Relaxed structures from a DFT study of P substituting for Al at the coincidence interface of RuAl(110) with Si-terminated 3C-SiC(111)

They can include metastable forms and reference structures, such as a clean host or a free molecule. Learned potentials proposed many of the starting structures, and made any amorphous part.

A slab (Al77C80PRu78Si80, net moment 22.6 μB), relaxed in r2SCAN with the first 66 atoms held:
316
Lattice="-8.9482 8.4365 0 -5.9655 -12.6547 0 0 0 33.66" pbc="T T F"
Si -3.815 -3.89 14.043
Si -0.074 -0.059 14.044
Si -10.504 2.497 14.022
Si -5.266 -9.76 14.102
Si -7.515 -7.658 14.121
Si -4.512 -6.818 14.068
Si -9.772 -5.571 14.098
Si -6.78 -4.674 14.054
Si -11.979 -3.455 14.092
Si -9.026 -2.583 14.074
Si -6.049 -1.75 14.074
Si -3.044 -0.958 14.117
Si -11.249 -0.465 14.066
Si -8.294 0.38 14.081
Si -5.274 1.254 14.079
Si -2.323 2.077 14.072
Si -7.533 3.328 14.097
Si -4.564 4.195 14.066
Si -9.776 5.386 14.07
Si -6.815 6.277 14.053
C -4.012 -8.504 14.644
C -8.513 -4.281 14.636
C -10.742 -2.168 14.622
C -6.299 4.602 14.642
C -7.003 -9.369 14.675
C -9.242 -7.257 14.709
C -3.278 -5.556 14.661
C -11.516 -5.171 14.701
C -5.529 -3.414 14.696
C -2.553 -2.675 14.686
C -7.768 -1.312 14.749
C -4.812 -0.457 14.726
C -10.011 0.809 14.672
C -7.011 1.589 14.706
C -4.04 2.533 14.726
C -9.258 3.713 14.658
C -8.579 6.693 14.696
C -6.235 -6.356 14.803
C -13.73 -3.068 14.751
C -1.851 0.372 14.762
Ru -6.372 -0.106 16.366
Ru -6.388 -4.475 16.504
Ru -9.369 -4.341 16.546
Ru -3.488 -0.151 16.487
Ru -0.463 -0.214 16.475
Ru -9.481 -8.559 16.567
Ru -6.478 -8.618 16.611
Ru -12.351 -4.352 16.628
Ru -3.326 -4.41 16.563
Ru -9.439 -0.077 16.608
Al -11.008 1.851 16.601
Al -7.975 -6.51 16.725
Al -10.937 -6.439 16.668
Al -4.968 -2.362 16.663
Al -13.923 -2.303 16.742
Al -2.024 -2.256 16.685
Al -10.909 -2.214 16.676
Al -7.884 -2.237 16.699
Ru -12.575 -0.149 16.739
Al -7.847 1.945 16.654
Al -4.851 2.02 16.721
Ru -6.439 4.141 16.685
Al -7.944 6.161 16.658
Al -7.885 -10.7 16.758
Al -4.991 -6.472 16.762
Ru -9.382 3.953 16.754
P -9.301 -7.192 4.758
Si -5.35 -9.687 6.489
Si -4.605 -6.774 6.491
Si -6.806 -4.655 6.494
Si -3.835 -3.818 6.495
Si -9.029 -2.579 6.496
Si -6.062 -1.701 6.5
Si -3.091 -0.867 6.503
Si -11.301 -0.42 6.499
Si -0.13 -0.045 6.499
Si -8.304 0.395 6.499
Si -5.318 1.266 6.496
Si -2.343 2.078 6.492
Si -10.546 2.507 6.492
Si -7.543 3.348 6.491
Si -9.807 5.453 6.498
Si -6.842 6.283 6.485
Si -10.418 -8.338 6.561
Si -7.736 -7.573 6.562
Si -9.728 -5.676 6.553
Si -12.026 -3.412 6.82
C -11.505 -5.125 7.05
C -7.091 -9.277 7.085
C -4.085 -8.465 7.119
C -6.359 -6.372 7.084
C -3.342 -5.518 7.103
C -8.56 -4.289 7.091
C -5.564 -3.397 7.119
C -13.774 -2.98 7.069
C -2.586 -2.56 7.119
C -10.781 -2.139 7.083
C -7.803 -1.305 7.118
C -4.817 -0.432 7.119
C -1.839 0.392 7.128
C -10.04 0.812 7.115
C -7.054 1.657 7.117
C -4.062 2.546 7.089
C -9.286 3.764 7.107
C -6.267 4.617 7.08
C -8.555 6.715 7.123
C -9.299 -7.198 7.491
Si -7.066 -9.298 9.021
Si -4.075 -8.467 9.023
Si -6.322 -6.366 9.021
Si -3.329 -5.521 9.005
Si -8.538 -4.269 9.028
Si -5.558 -3.408 9.017
Si -13.772 -2.982 9.041
Si -2.584 -2.568 9.019
Si -7.79 -1.301 9.02
Si -4.815 -0.45 9.022
Si -1.839 0.385 9.025
Si -10.036 0.812 9.016
Si -7.049 1.654 9.017
Si -4.061 2.512 9.025
Si -9.291 3.755 9.009
Si -6.299 4.604 9.015
Si -8.554 6.705 9.025
Si -11.521 -5.113 9.056
Si -10.774 -2.141 9.051
Si -9.288 -7.204 9.251
C -6.554 -11 9.628
C -5.807 -8.057 9.647
C -5.063 -5.108 9.623
C -13.265 -4.681 9.628
C -2.077 -4.263 9.627
C -10.274 -3.843 9.648
C -7.293 -2.997 9.637
C -4.314 -2.144 9.644
C -12.514 -1.731 9.637
C -1.336 -1.307 9.65
C -9.525 -0.885 9.631
C -6.546 -0.037 9.647
C -3.565 0.809 9.646
C -11.773 1.223 9.63
C -8.783 2.064 9.634
C -5.798 2.915 9.635
C -8.038 5.012 9.63
C -8.772 -8.923 9.726
C -11.057 -6.783 9.713
C -8.021 -5.926 9.726
Si -6.543 -11.002 11.546
Si -5.049 -5.113 11.527
Si -13.264 -4.683 11.544
Si -2.075 -4.269 11.526
Si -7.285 -2.996 11.544
Si -4.311 -2.156 11.545
Si -9.524 -0.886 11.541
Si -11.764 1.212 11.531
Si -8.777 2.057 11.536
Si -5.796 2.917 11.541
Si -8.044 5.001 11.542
Si -8.772 -8.909 11.6
Si -5.792 -8.065 11.561
Si -11.05 -6.788 11.59
Si -8.017 -5.94 11.598
Si -10.27 -3.844 11.57
Si -12.502 -1.735 11.554
Si -1.335 -1.32 11.552
Si -6.543 -0.034 11.552
Si -3.562 0.801 11.557
C -3.81 -3.85 12.139
C -11.251 -0.474 12.141
C -10.515 2.471 12.131
C -5.283 -9.769 12.171
C -7.511 -7.635 12.207
C -4.548 -6.798 12.159
C -9.775 -5.542 12.192
C -6.766 -4.685 12.174
C -12.013 -3.437 12.167
C -9.008 -2.577 12.161
C -6.04 -1.73 12.17
C -3.068 -0.898 12.194
C -0.091 -0.044 12.153
C -8.276 0.366 12.163
C -5.286 1.23 12.173
C -2.307 2.046 12.188
C -7.527 3.307 12.165
C -4.552 4.176 12.163
C -9.775 5.423 12.154
C -6.824 6.282 12.167
Ru -6.446 -10.722 18.742
Al -7.959 -8.584 18.709
Ru -12.398 -6.48 18.735
Ru -3.459 -6.506 18.74
Ru -9.44 -6.446 18.725
Al -13.894 -4.378 18.743
Al -7.914 -4.359 18.679
Al -4.935 -4.378 18.678
Ru -9.409 -2.262 18.697
Ru -6.423 -2.258 18.671
Ru -12.41 -2.237 18.727
Ru -3.475 -2.239 18.698
Al -10.873 -0.158 18.744
Al -4.963 -0.153 18.698
Al -1.945 -0.173 18.729
Al -7.913 -0.148 18.704
Ru -3.438 1.927 18.738
Ru -9.439 2 18.666
Ru -6.42 1.954 18.691
Ru -9.424 6.146 18.676
Al -5.024 -8.596 18.829
Ru -6.461 -6.478 18.764
Al -10.94 -4.347 18.762
Al -10.987 4.078 18.795
Al -7.884 4.071 18.836
Al -4.9 4.068 18.756
Al -7.924 -10.717 20.847
Al -10.912 -6.478 20.845
Al -7.944 -6.468 20.844
Ru -9.415 -4.361 20.835
Ru -6.436 -4.36 20.812
Ru -3.485 -4.37 20.844
Al -13.897 -2.261 20.848
Al -10.908 -2.257 20.831
Al -7.924 -2.254 20.82
Al -4.956 -2.251 20.827
Al -1.974 -2.266 20.822
Ru -3.459 -0.158 20.835
Ru -0.471 -0.167 20.835
Ru -9.415 -0.142 20.823
Ru -6.441 -0.147 20.814
Al -10.911 1.962 20.833
Al -7.943 1.963 20.805
Al -4.945 1.954 20.837
Al -7.936 6.164 20.821
Ru -9.407 -8.59 20.853
Ru -6.477 -8.595 20.879
Al -4.951 -6.487 20.857
Ru -12.412 -4.375 20.853
Ru -12.402 -0.148 20.857
Ru -9.431 4.066 20.858
Ru -6.418 4.059 20.87
Ru -12.427 -6.493 22.941
Ru -9.407 -6.489 22.947
Al -10.91 -4.373 22.938
Al -7.922 -4.367 22.939
Al -10.907 -0.152 22.944
Al -7.935 -0.151 22.935
Al -1.965 -0.157 22.946
Al -4.952 -0.148 22.93
Ru -9.426 1.961 22.946
Ru -6.46 1.968 22.933
Ru -3.442 1.967 22.942
Ru -9.428 6.169 22.944
Ru -6.439 -10.7 22.958
Al -7.956 -8.589 23.015
Al -4.954 -8.591 22.958
Ru -6.442 -6.482 22.957
Ru -3.456 -6.479 22.965
Al -13.906 -4.373 22.955
Al -4.963 -4.371 22.951
Ru -12.402 -2.264 22.959
Ru -9.423 -2.262 22.95
Ru -6.44 -2.255 22.95
Ru -3.464 -2.262 22.952
Al -10.921 4.067 22.952
Al -7.918 4.064 22.984
Al -4.941 4.067 22.985
Al -10.92 -6.431 24.921
Al -4.952 1.909 24.917
Al -7.905 -6.47 25.048
Ru -12.407 -4.371 25.045
Ru -9.42 -4.373 25.043
Ru -3.457 -4.372 25.038
Al -7.932 -2.261 25.046
Ru -9.425 -0.16 25.045
Ru -6.444 -0.151 25.039
Ru -3.46 -0.152 25.043
Ru -12.408 -0.149 25.041
Al -7.959 1.946 25.037
Al -7.96 6.184 25.045
Al -7.908 -10.705 25.051
Ru -6.452 -8.59 25.065
Al -4.957 -6.477 25.074
Ru -6.442 -4.362 25.052
Al -13.899 -2.26 25.063
Al -10.917 -2.259 25.069
Al -4.947 -2.265 25.066
Al -1.968 -2.264 25.054
Ru -0.479 -0.153 25.058
Al -10.908 1.957 25.071
Ru -9.412 4.066 25.054
Ru -6.397 4.065 25.242
Ru -9.475 -8.586 25.252
Ru -12.275 -6.591 27.039
Ru -9.557 -6.606 27.037
Ru -6.316 2.077 27.031
Ru -3.594 2.069 27.041
Al -4.944 -8.58 27.128
Al -13.848 -4.43 27.13
Al -7.983 -4.425 27.125
Al -4.939 -4.363 27.135
Al -10.904 -4.317 27.103
Al -10.922 -0.161 27.133
Al -4.963 -0.205 27.102
Al -7.884 -0.102 27.117
Al -2.02 -0.091 27.13
Al -10.919 4.058 27.12
Ru -6.417 -10.727 27.164
Al -7.816 -8.607 27.23
Ru -6.447 -6.467 27.171
Ru -3.456 -6.48 27.161
Ru -12.427 -2.264 27.163
Ru -6.474 -2.285 27.152
Ru -3.438 -2.258 27.16
Ru -9.39 -2.24 27.152
Ru -9.416 1.946 27.161
Al -8.051 4.088 27.22
Ru -9.452 6.207 27.157
